Relaxed structures from a DFT study of interstitial H near the interface of HfO2/SiO2 on Si(110)

They can include metastable forms and reference structures, such as a clean host or a free molecule. Learned potentials proposed many of the starting structures, and made any amorphous part.

A periodic cell (H9Hf68O260Si244, charge +1), relaxed in HSE06:
581
Lattice="10.8885 11.549 0 -10.8885 11.549 0 -0.6497 0.8591 35.8661" pbc="T T T"
Si 2.391 5.854 0.2
Si 2.391 17.381 0.176
Si -2.874 6.007 0.28
Si 1.172 7.909 0.342
Si -4.185 7.978 0.284
Si 6.716 7.972 0.268
Si -8.353 9.841 0.256
Si 2.537 9.86 0.255
Si 7.912 10.034 0.332
Si -2.877 17.536 0.303
Si 1.163 19.434 0.304
Si -2.994 10.038 0.382
Si -4.144 15.51 0.378
Si 6.769 15.508 0.353
Si 6.512 11.923 0.534
Si 8.115 13.596 0.525
Si -8.304 13.678 0.485
Si 2.597 13.678 0.489
Si 1.108 3.937 0.559
Si -9.65 11.762 0.573
Si 1.236 11.774 0.587
Si -4.4 11.927 0.555
Si -2.804 13.605 0.579
Si 1.106 15.472 0.559
Si 3.922 5.965 2.098
Si 3.923 17.503 2.083
Si -5.592 7.901 2.198
Si 5.308 7.905 2.19
Si -7.012 9.787 2.232
Si 3.892 9.797 2.221
Si -1.555 5.976 2.275
Si -0.174 7.915 2.298
Si -1.564 9.85 2.298
Si -5.553 15.615 2.291
Si 5.358 15.616 2.276
Si -1.557 17.522 2.288
Si -0.171 19.457 2.277
Si -1.557 21.397 2.265
Si -1.449 2.095 2.43
Si -5.727 11.747 2.42
Si 5.188 11.75 2.407
Si -6.968 13.723 2.396
Si 3.943 13.724 2.39
Si -0.123 0.166 2.458
Si -0.198 4.054 2.461
Si -0.129 11.717 2.469
Si -1.456 13.646 2.458
Si -0.198 15.601 2.462
Si 2.586 5.989 4.125
Si 2.589 17.532 4.114
Si -2.883 5.995 4.211
Si -4.276 7.888 4.171
Si 1.187 7.892 4.216
Si 6.616 7.891 4.167
Si -8.329 9.788 4.204
Si -2.903 9.805 4.229
Si 2.568 9.793 4.196
Si 7.995 9.804 4.207
Si 6.643 11.73 4.247
Si -4.235 15.62 4.236
Si 6.661 15.62 4.229
Si -2.886 17.542 4.218
Si 1.184 19.434 4.204
Si 1.203 4.091 4.318
Si -9.645 11.73 4.312
Si -4.258 11.73 4.254
Si 1.249 11.732 4.313
Si -8.357 13.705 4.28
Si -2.916 13.666 4.282
Si 2.543 13.705 4.273
Si 7.983 13.666 4.264
Si 1.208 15.635 4.314
Si -1.531 5.988 6.141
Si 3.912 5.979 6.1
Si -5.613 7.888 6.103
Si 5.278 7.89 6.1
Si -6.958 9.809 6.129
Si 3.935 9.813 6.124
Si 5.279 11.747 6.147
Si -5.61 15.611 6.14
Si 5.284 15.611 6.134
Si -1.531 17.533 6.142
Si 3.912 17.525 6.094
Si -0.152 19.438 6.145
Si -1.531 21.356 6.139
Si -1.523 2.129 6.182
Si -0.17 4.068 6.227
Si -0.152 7.894 6.154
Si -1.533 9.81 6.154
Si -5.618 11.746 6.156
Si -0.17 11.741 6.165
Si 10.715 11.74 6.163
Si -6.959 13.685 6.162
Si -1.525 13.676 6.188
Si 3.935 13.684 6.16
Si -0.169 15.614 6.222
Si -2.903 5.984 8.043
Si -4.281 7.89 8.032
Si 6.608 7.89 8.03
Si -9.664 11.745 8.028
Si 1.227 11.745 8.03
Si -2.904 17.532 8.042
Si 1.208 4.053 8.145
Si 2.575 5.967 8.068
Si 1.228 7.906 8.059
Si -8.309 9.822 8.063
Si -2.918 9.81 8.069
Si 2.582 9.824 8.06
Si 7.973 9.809 8.056
Si -4.261 11.753 8.07
Si 6.633 11.754 8.062
Si -8.32 13.682 8.077
Si -2.894 13.679 8.108
Si 2.572 13.682 8.076
Si 7.998 13.682 8.107
Si -4.255 15.601 8.062
Si 1.208 15.6 8.139
Si 6.635 15.602 8.059
Si 2.576 17.514 8.063
Si 1.227 19.451 8.055
Si -1.474 5.999 9.903
Si -0.193 11.732 9.865
Si -1.476 17.547 9.9
Si -0.194 23.281 9.864
Si -1.485 2.127 10.015
Si 3.913 5.935 10.031
Si -5.645 7.887 9.951
Si -0.141 7.92 9.961
Si 5.245 7.889 9.951
Si -6.982 9.826 10.025
Si -1.537 9.819 9.974
Si 3.91 9.829 10.021
Si -5.627 11.755 9.981
Si 5.265 11.757 9.97
Si -6.999 13.689 10.023
Si -1.486 13.674 10.008
Si 3.892 13.689 10.024
Si -5.586 15.579 10.002
Si 5.304 15.581 10.001
Si 3.911 17.483 10.028
Si -0.142 19.467 9.959
Si -1.536 21.368 9.963
Si -0.162 4.075 10.075
Si -0.164 15.622 10.065
Si -9.766 11.739 11.745
Si 1.121 11.735 11.747
Si -2.797 6.003 11.795
Si -4.185 7.879 11.774
Si 6.702 7.885 11.776
Si 6.667 11.774 11.841
Si -4.038 15.575 11.797
Si 6.855 15.578 11.794
Si -2.808 17.551 11.784
Si 1.245 7.869 11.863
Si -2.863 9.828 11.93
Si 8.031 9.831 11.92
Si -4.225 11.773 11.855
Si -8.52 13.723 11.85
Si 2.371 13.719 11.858
Si 1.234 19.416 11.869
Si 2.547 5.943 11.987
Si -8.379 9.842 11.953
Si 2.515 9.846 11.951
Si -2.786 13.611 11.965
Si 8.102 13.612 11.976
Si 2.54 17.491 11.982
Si 1.031 4.074 12.13
Si 1.03 15.62 12.116
Si -5.515 15.654 13.526
Si 5.376 15.656 13.519
Si -5.746 11.98 13.604
Si 5.154 11.981 13.593
Si -7.052 13.897 13.597
Si 3.845 13.895 13.603
Si -5.51 8.005 13.665
Si 5.383 8.019 13.674
Si -6.802 9.916 13.718
Si 4.087 9.926 13.721
Si -0.137 11.705 13.691
Si -0.134 23.274 13.689
Si -1.602 6 13.799
Si 4.076 6.013 13.797
Si -0.077 7.792 13.764
Si -1.411 9.685 13.824
Si -1.621 17.544 13.786
Si 4.069 17.555 13.79
Si -0.098 19.335 13.769
Si -1.403 21.253 13.816
Si -1.67 1.907 14.105
Si -1.664 13.452 14.082
Si -0.448 15.547 14.124
Si -0.447 3.995 14.151
O 1.227 11.838 14.664
O -9.666 11.881 14.668
H 5.887 12.204 14.841
H -2.586 6.214 14.897
H -5.047 12.211 14.869
H -2.609 17.75 14.882
O -4.55 8.332 14.959
O 6.338 8.379 14.964
O -7.596 14.339 15.126
O 3.314 14.335 15.137
O 0.84 7.835 15.163
O -5.255 15.513 15.196
O 5.649 15.52 15.188
O 0.798 19.343 15.181
O 3.512 5.485 15.289
O -2.142 9.316 15.267
O -7.067 9.685 15.341
O 3.833 9.712 15.348
O 3.518 17.029 15.287
O -2.151 20.926 15.257
O -2.658 13.027 15.358
O 8.26 13.038 15.412
O 0.248 15.792 15.631
O 0.224 4.226 15.675
Si -6.779 15.59 15.835
Si 4.13 15.593 15.838
Si -3.617 9.215 15.924
Si 7.272 9.266 15.926
O -4.031 10.777 16.111
O 6.853 10.822 16.157
Si -9.637 11.535 16.231
Si 1.257 11.537 16.236
O 0.42 10.165 16.416
O 0.421 21.704 16.36
Si 0.921 8.632 16.551
Si -3.274 12.14 16.584
Si 7.639 12.163 16.648
Si 0.897 20.172 16.55
Si -7.466 9.883 16.866
Si 3.441 9.908 16.877
O -8.195 11.332 16.917
O 2.699 11.348 16.926
O -10.368 12.69 17.03
O 0.538 12.724 16.997
Si -0.143 4.485 17.212
O 2.412 8.681 17.18
Si -0.121 16.07 17.165
O 2.39 20.212 17.172
O -3.703 8.473 17.345
O 7.209 8.509 17.34
O -1.48 16.947 17.334
O -1.497 5.363 17.401
O -6.844 15.478 17.428
O 4.084 15.49 17.432
O -4.363 12.968 17.48
O -2.086 11.693 17.597
O 6.583 13.019 17.56
O -0.051 8.004 17.652
O 8.809 11.675 17.663
O -0.075 19.6 17.68
O 1.049 5.234 18.019
O -0.442 14.739 18.017
O 1.063 16.831 17.969
O -0.473 3.152 18.059
O -6.383 9.874 18.069
O 4.529 9.914 18.078
Si 0.484 1.92 18.413
Si 0.516 13.51 18.378
O -3.828 17.448 18.625
O -3.827 5.892 18.701
Si -2.239 17.315 18.686
Si -2.239 5.755 18.754
O -8.956 13.872 19.027
O 1.971 13.896 18.997
Si -4.37 13.366 19.053
Si 6.557 13.391 19.143
O -1.891 7.338 19.17
Hf -4.016 7.951 19.181
Si -0.392 8.009 19.204
O -1.902 18.884 19.165
Hf -4.016 19.5 19.156
Si -0.404 19.561 19.234
O -3.595 14.739 19.28
Hf -7.247 15.27 19.333
Hf 3.693 15.297 19.342
Hf -1.73 11.167 19.435
O 7.335 14.755 19.417
Hf 9.133 11.143 19.509
Si 1.251 5.557 19.612
Si -6.663 9.466 19.629
Si 4.24 9.499 19.636
O -0.065 12.591 19.617
Si 1.26 17.102 19.573
O -0.088 1.008 19.661
O -6.095 7.899 19.686
O 4.798 7.927 19.666
O -5.874 13.603 19.718
O 2.837 5.582 19.837
O -3.13 9.657 19.82
O 5.046 13.642 19.781
O 2.842 17.124 19.816
O -0.487 9.455 19.929
O 7.715 9.642 19.881
O -3.6 12.194 19.917
O 0.602 7.009 19.979
O 7.29 12.187 19.996
O 0.595 18.539 19.974
O -0.512 20.99 19.985
O -8.141 9.778 20.142
O 2.747 9.814 20.111
O -1.891 16.539 20.064
O -1.883 5.022 20.157
O 0.587 4.413 20.531
O 0.58 15.931 20.451
O -5.868 16.337 20.481
O 5.041 16.362 20.542
O -5.627 10.147 20.661
O 5.231 10.158 20.728
Hf -3.892 16.103 20.68
Hf -3.874 4.597 20.796
Hf 1.654 13.052 21.039
O -4.185 18.262 20.999
O -4.159 6.758 21.07
Hf -9.271 13.006 21.084
O -7.872 14.49 21.137
O 3.023 14.535 21.137
Hf 4.516 6.644 21.392
Hf -3.953 10.782 21.51
O -1.827 11.327 21.471
Hf 4.531 18.217 21.459
Hf 6.915 10.77 21.601
O 9.044 11.289 21.557
O -7.698 12.009 21.765
O 3.199 12.063 21.772
Hf -6.272 13.606 21.917
Hf -0.782 16.24 21.892
Hf -0.779 4.7 21.976
O 3.123 7.982 22.001
O -10.154 11.189 22.006
O 0.745 11.233 21.957
Hf 4.613 13.689 21.995
O -4.494 14.598 22.007
O 3.119 19.525 22.05
O -1.324 7.467 22.123
Hf -8.384 9.99 22.148
Hf 2.516 10.032 22.112
O 6.41 14.66 22.128
O -1.34 18.983 22.101
Hf -0.868 9.435 22.16
Hf -0.893 20.976 22.245
O -3.089 9.242 22.511
O -2.816 16.555 22.501
O -2.782 5.098 22.638
O -5.195 11.988 22.612
O 5.678 12.04 22.636
O -1.436 14.43 22.63
O -3.102 20.749 22.584
O -1.416 2.914 22.741
O 3.421 5.586 22.806
O 1.021 13.709 22.816
O 3.432 17.145 22.837
Hf -3.161 18.669 22.796
O 1.037 2.125 22.855
Hf -3.125 7.197 22.888
O 0.977 8.82 22.902
O 0.958 20.325 22.945
O 0.545 17.096 22.964
O 0.514 5.606 23.061
O -5.253 7.43 23.145
O 5.607 7.4 23.088
Hf -0.719 12.455 23.123
Hf 10.147 12.415 23.261
Hf 1.857 7.027 23.414
Hf 1.793 18.528 23.461
O 3.805 10.043 23.732
O -7.09 14.351 23.715
Hf -3.302 14.528 23.695
O -7.049 10.04 23.757
O -1.146 10.509 23.796
O 3.752 14.444 23.75
Hf 7.606 14.47 23.801
O -2.628 12.531 23.852
O 8.26 12.557 23.924
O -1.107 22.024 23.913
O -4.879 16.211 24.374
Hf -6.852 16.274 24.484
O 5.972 16.265 24.515
Hf -6.012 8.501 24.645
Hf 4.886 8.503 24.605
O -4.525 10.149 24.629
O 6.275 10.144 24.644
Hf -5.853 11.707 24.579
Hf 4.956 11.694 24.579
Hf 3.999 16.376 24.574
Hf 1.861 13.842 24.748
O -2.556 18.244 24.726
O -4.771 13.441 24.789
O 6.073 13.426 24.843
Hf -8.941 13.752 24.77
O 3.339 18.724 24.849
H -0.008 6.216 24.89
O -2.573 7.092 24.933
O 3.293 7.199 24.852
O -10.647 12.635 25.027
O 0.085 12.662 24.986
O 2.077 4.193 25.217
Hf -2.625 10.834 25.193
O 3.09 12.325 25.232
O 0.652 6.754 25.345
O -7.678 12.249 25.316
O 2.068 15.817 25.298
O 0.693 18.334 25.339
Hf 8.275 10.519 25.461
O -2.838 15.095 25.568
O -2.926 3.573 25.697
O -5.06 7.068 26.035
Hf -3.757 16.969 25.984
O -5.041 18.62 25.973
O -1.241 20.695 26.031
Hf -3.732 5.472 26.061
O -0.987 9.878 26.133
Hf -1.101 18.823 26.096
O 8.956 11.984 26.491
O -2.403 12.257 26.532
O 3.92 5.33 26.559
Hf -1.854 8.111 26.626
O 4.428 9.192 26.57
O -6.285 9.27 26.645
O -5.346 11.744 26.624
O 5.17 11.789 26.638
Hf -4.17 13.74 26.727
O 3.835 16.99 26.686
Hf 1.76 5.547 26.773
O 1.531 13.55 26.842
Hf 6.393 13.939 26.775
Hf 1.695 17.237 26.849
O -9.243 13.538 26.918
O -3.343 9.417 26.968
Hf -0.217 11.918 26.979
O 7.305 9.886 27.113
Hf -10.937 12.047 27.081
O -6.414 13.975 27.173
O 4.369 14.123 27.22
O -4.592 15.716 27.313
O -2.333 17.669 27.311
Hf 4.386 7.27 27.393
O -9.14 10.779 27.398
O 1.655 10.842 27.369
Hf -7.572 12.292 27.442
Hf 3.192 12.341 27.396
O 6.182 15.872 27.419
O -2.503 6.315 27.502
Hf -6.44 7.352 27.495
O 0.083 16.154 27.537
O 0.149 4.723 27.633
O 2.327 7.411 27.595
O 2.452 19.122 27.612
Hf -4.992 10.154 27.923
Hf 5.617 10.168 27.901
O -0.067 18.847 27.935
O -0.388 7.681 27.987
Hf 1.095 9.039 28.253
Hf 1.09 20.562 28.282
O 2.535 4.386 28.364
O -0.485 13.187 28.413
Hf -6.377 15.596 28.357
Hf 4.318 15.751 28.441
O -0.396 1.768 28.486
O 6.836 13.166 28.492
O 2.38 16.065 28.476
O -0.504 21.987 28.498
O -0.533 10.423 28.593
Hf 0.943 14.521 28.639
O -4.218 13.389 28.672
Hf 1.08 2.999 28.802
O 5.244 8.442 28.878
O -5.978 17.535 28.93
Hf -1.139 5.73 28.971
O -5.43 8.492 28.955
O -6.461 11.348 28.979
O 4.218 11.407 28.999
Hf -1.163 17.161 28.964
O 4.813 17.627 29.069
O 2.574 13.359 29.231
O -8.244 13.236 29.284
O -2.957 11.325 29.439
O -2.583 4.604 29.704
O 8.049 11.287 29.699
O -2.666 16.101 29.719
Si -1.528 10.621 29.848
Si -1.377 22.185 29.864
Si -3.626 12.723 29.989
Si 7.289 12.688 29.958
O 0.245 4.397 30.147
O 1.726 8.906 30.054
O 0.138 15.813 30.103
O 1.705 20.488 30.086
O -2.045 9.192 30.304
O -6.237 14.757 30.316
O 4.623 14.835 30.32
O -1.649 20.717 30.379
O -1.171 6.821 30.617
Hf 5.336 7.155 30.561
Hf -6.733 12.591 30.593
Hf 4.048 12.678 30.57
O 8.295 13.733 30.637
O -1.197 18.269 30.592
Hf -5.574 7.192 30.693
O -2.53 13.678 30.663
O 5.977 12.441 30.857
O -0.457 23.032 30.876
O -0.709 11.43 30.952
O -4.825 12.369 31
O -3.698 19.101 30.951
Si -2.724 3.74 31.054
Si -2.73 15.238 31.076
O -3.717 7.398 31.192
Si -2.189 7.894 31.24
Si -2.139 19.425 31.186
O 3.979 8.32 31.333
O -6.937 8.4 31.374
Si 2.392 8.44 31.475
Si 2.356 20.02 31.507
O 0.422 2.33 31.559
O 0.369 13.801 31.628
O -6.065 17.082 31.635
Si 0.051 3.918 31.699
Si 0.026 15.394 31.685
Si -5.721 15.535 31.699
Si 5.158 15.578 31.717
O 4.757 17.116 31.726
O 6.763 15.485 31.82
O 1.776 7.009 31.913
O -4.124 15.382 31.862
O 1.773 18.568 31.912
O -1.506 4.082 32.087
O -7.559 11.702 32.118
O 3.228 11.788 32.105
Si -11.091 12.465 32.114
O -1.517 15.613 32.102
Si -0.318 12.415 32.155
O 2.019 9.484 32.632
O 1.092 16.168 32.616
O 1.079 4.644 32.704
O -1.861 8.379 32.743
O -1.958 19.79 32.748
O 1.946 21.051 32.667
O -6.476 14.637 32.835
O 4.437 14.628 32.831
O 9.316 12.688 32.933
O -1.657 12.701 32.993
Si -8.605 11.008 33.14
Si 2.235 11.005 33.117
O 0.787 11.704 33.07
O -9.981 11.84 33.083
Si 1.27 6.19 33.2
Si 1.266 17.698 33.167
O -0.209 18.112 33.644
O -0.202 6.625 33.669
Si -1.31 7.703 34.086
Si -1.328 19.171 34.078
O 2.254 6.418 34.484
Si 8.979 12.701 34.508
Si -6.53 14.605 34.466
Si 4.362 14.598 34.463
O 2.244 17.916 34.461
Si -1.931 12.72 34.572
O -8.152 10.915 34.7
O 2.698 10.937 34.678
O -2.494 6.93 34.864
H 5.164 8.799 34.944
O 8.18 11.336 34.886
O 8.168 14.042 34.934
O 2.821 14.612 34.945
O -2.471 18.395 34.909
H -5.732 8.818 34.955
O -0.621 8.837 35.006
O -2.702 11.345 34.961
O -5.846 13.24 35.023
O 5.044 13.232 35.015
O -2.739 14.058 34.996
O -8.07 14.617 34.951
O 5.127 15.948 34.953
O -5.765 15.953 34.96
O -0.629 20.334 34.964
O -0.494 1.227 35.236
O -0.487 12.813 35.244
H -0.488 4.632 35.288
H -0.481 16.149 35.284
